Relaxed point defects in YZr2N3 (I4/mmm)

Each is one defect in a periodic cell, named by the atoms that it adds and removes. Nearby atoms may have rearranged, and its site needn't be the most stable one. Unless it was free, the lattice is the bulk crystal's, which may come from another functional.

One interstitial Cu atom (CuN36Y12Zr24), relaxed in r2SCAN with the lattice free:
73
Lattice="6.675 -6.6748 0 8.3517 1.6768 -7.0114 8.3517 1.6768 7.0114" pbc="T T T"
N 13.353 -3.306 -6.96
N 9.989 0.003 -6.985
Y 8.338 1.672 -6.948
Zr 13.371 -2.975 -4.753
N 8.372 -1.705 -4.625
N 11.661 -1.63 -4.625
Zr 10.077 0.007 -4.639
N 11.686 1.704 -4.591
N 11.584 -5.026 -4.55
N 8.45 1.691 -4.55
Cu 13.354 -5.005 -3.49
N 9.979 -3.312 -2.356
N 16.755 -3.291 -2.358
N 13.375 -3.235 -2.431
N 6.658 -0.101 -2.431
N 10.055 -0.023 -2.356
N 13.389 0.001 -2.39
Zr 8.342 -1.728 -2.342
Zr 11.692 -1.608 -2.342
Zr 15.043 -1.623 -2.338
Zr 11.762 1.686 -2.329
Zr 15.015 1.684 -2.345
Zr 11.324 -5.021 -2.228
Zr 8.71 1.686 -2.228
N 11.655 -5.004 -0.02
Y 6.685 -3.303 -0.017
Y 9.986 -3.322 0.048
Y 13.356 -3.346 -0.033
Y 16.733 -3.323 0.047
N 11.687 -1.696 0.004
N 15.03 -1.696 -0.028
N 18.397 -1.661 0.026
N 5.004 -1.639 -0.028
N 8.346 -1.639 0.004
Y 3.301 -0.013 0.047
Y 6.678 0.011 -0.033
Y 10.048 -0.014 0.048
Y 13.349 -0.032 -0.017
Y 16.715 -0.022 -0.018
N 8.378 1.669 -0.02
N 8.311 -5.006 0.058
Y 20.047 -3.33 0.064
N 15.032 1.648 0.051
N 11.722 1.671 0.058
Zr 15.015 1.316 2.259
Zr 8.385 -4.993 2.369
Zr 11.691 -5.021 2.375
Zr 15.017 -4.989 2.375
N 13.329 -3.371 2.389
N 16.7 -3.363 2.42
N 6.716 -3.281 2.389
N 10.031 -3.324 2.423
Zr 8.326 -1.654 2.378
Zr 11.708 -1.682 2.378
Zr 15.015 -1.736 2.36
Zr 18.308 -1.666 2.373
Zr 5.019 -1.6 2.36
N 13.317 -0.054 2.389
N 6.705 0.036 2.389
N 10.003 -0.011 2.423
Zr 11.649 1.658 2.369
N 8.36 -1.654 4.619
N 11.674 -1.681 4.619
N 14.997 -1.66 4.622
N 11.72 -4.98 4.653
Zr 10.031 -3.358 4.664
Zr 13.37 -3.342 4.667
Zr 16.624 -3.344 4.682
Zr 10.003 0.023 4.664
Zr 13.343 -0.035 4.673
N 8.314 1.645 4.653
N 11.63 1.633 4.653
Y 11.671 -1.637 6.994
